Relaxed structures: Os(0001) on ZrO2(110) (polar orthorhombic hafnia structure)

The metal film is strained to fit the substrate, and the learned potential PET-MAD placed it. DFT then relaxed the substrate's upper half and the film's two nearest planes, with the rest of the film rigid.

The substrate's slab alone (48 O and 24 Zr atoms), relaxed in r2SCAN+rVV10:
72
Lattice="-7.3076 0 0 0 -10.1686 0 0 0 29.0248" pbc="T T F"
O -2.486 -8.962 5.5
O -6.895 -6.737 5.522
O -2.486 -3.877 5.5
O -6.895 -1.652 5.522
O -2.376 -6.33 5.686
O -2.376 -1.245 5.686
Zr -4.077 -10.152 5.941
Zr -4.077 -5.068 5.941
O -5.995 -9.323 6.035
Zr -0.707 -5.159 5.969
O -5.995 -4.239 6.035
Zr -0.707 -0.075 5.969
O -4.48 -6.889 6.818
O -4.48 -1.805 6.818
Zr -6.332 -7.603 7.267
Zr -2.503 -7.635 7.251
Zr -2.503 -2.55 7.251
Zr -6.332 -2.519 7.267
O -0.806 -8.898 7.598
O -0.806 -3.813 7.598
O -3.681 -9.427 7.717
O -0.748 -6.336 7.718
O -3.681 -4.342 7.717
O -0.748 -1.252 7.718
O -5.965 -8.905 9.092
O -3.103 -6.914 9.13
O -5.965 -3.821 9.092
O -3.103 -1.829 9.13
O -5.863 -6.356 9.201
O -5.863 -1.271 9.201
Zr -0.378 -10.147 9.422
Zr -0.378 -5.062 9.422
Zr -4.197 -5.102 9.591
Zr -4.197 -0.018 9.591
O -2.206 -9.458 10.001
O -2.206 -4.373 10.001
O -0.691 -6.916 10.467
O -0.691 -1.832 10.467
Zr -6.017 -7.644 10.867
Zr -6.017 -2.56 10.867
Zr -2.528 -7.603 11.035
Zr -2.528 -2.519 11.035
O -7.113 -9.456 11.326
O -4.351 -8.897 11.256
O -7.113 -4.372 11.326
O -4.351 -3.813 11.256
O -4.25 -6.362 11.364
O -4.25 -1.278 11.364
O -2.158 -8.876 12.739
O -6.529 -6.882 12.742
O -2.158 -3.792 12.739
O -6.529 -1.798 12.742
O -2.101 -6.353 12.859
O -2.101 -1.269 12.859
Zr -3.882 -10.143 13.191
Zr -3.882 -5.059 13.191
Zr -0.403 -5.091 13.206
Zr -0.403 -0.007 13.206
O -5.734 -9.429 13.638
O -5.734 -4.345 13.638
O -4.218 -6.777 14.424
O -4.218 -1.692 14.424
Zr -2.199 -7.699 14.488
Zr -6.135 -7.609 14.518
Zr -2.199 -2.614 14.488
Zr -6.135 -2.525 14.518
O -0.53 -8.87 14.771
O -0.53 -3.786 14.771
O -3.321 -9.275 14.935
O -3.321 -4.191 14.935
O -0.42 -6.418 14.958
O -0.42 -1.333 14.958

The strained film alone (44 Os atoms), relaxed in r2SCAN+rVV10:
44
Lattice="-7.3076 0 0 0 -10.1686 0 0 0 29.0248" pbc="T T F"
Os -4.391 -9.585 17.36
Os -1.734 -8.66 17.36
Os -6.384 -7.736 17.36
Os -3.727 -6.812 17.36
Os -1.069 -5.887 17.36
Os -5.72 -4.963 17.36
Os -3.062 -4.038 17.36
Os -0.405 -3.114 17.36
Os -5.055 -2.19 17.36
Os -2.398 -1.265 17.36
Os -7.048 -0.341 17.36
Os -2.828 -9.888 19.413
Os -0.17 -8.963 19.413
Os -4.821 -8.039 19.413
Os -2.163 -7.114 19.413
Os -6.814 -6.19 19.413
Os -4.156 -5.266 19.413
Os -1.499 -4.341 19.413
Os -6.149 -3.417 19.413
Os -3.492 -2.492 19.413
Os -0.835 -1.568 19.413
Os -5.485 -0.643 19.413
Os -4.393 -9.59 21.525
Os -1.736 -8.665 21.525
Os -6.386 -7.741 21.525
Os -3.729 -6.816 21.525
Os -1.071 -5.892 21.525
Os -5.722 -4.968 21.525
Os -3.064 -4.043 21.525
Os -0.407 -3.119 21.525
Os -5.057 -2.194 21.525
Os -2.4 -1.27 21.525
Os -7.05 -0.345 21.525
Os -2.843 -9.898 23.68
Os -0.186 -8.973 23.68
Os -4.836 -8.049 23.68
Os -2.179 -7.125 23.68
Os -6.829 -6.2 23.68
Os -4.172 -5.276 23.68
Os -1.514 -4.351 23.68
Os -6.165 -3.427 23.68
Os -3.507 -2.502 23.68
Os -0.85 -1.578 23.68
Os -5.5 -0.654 23.68
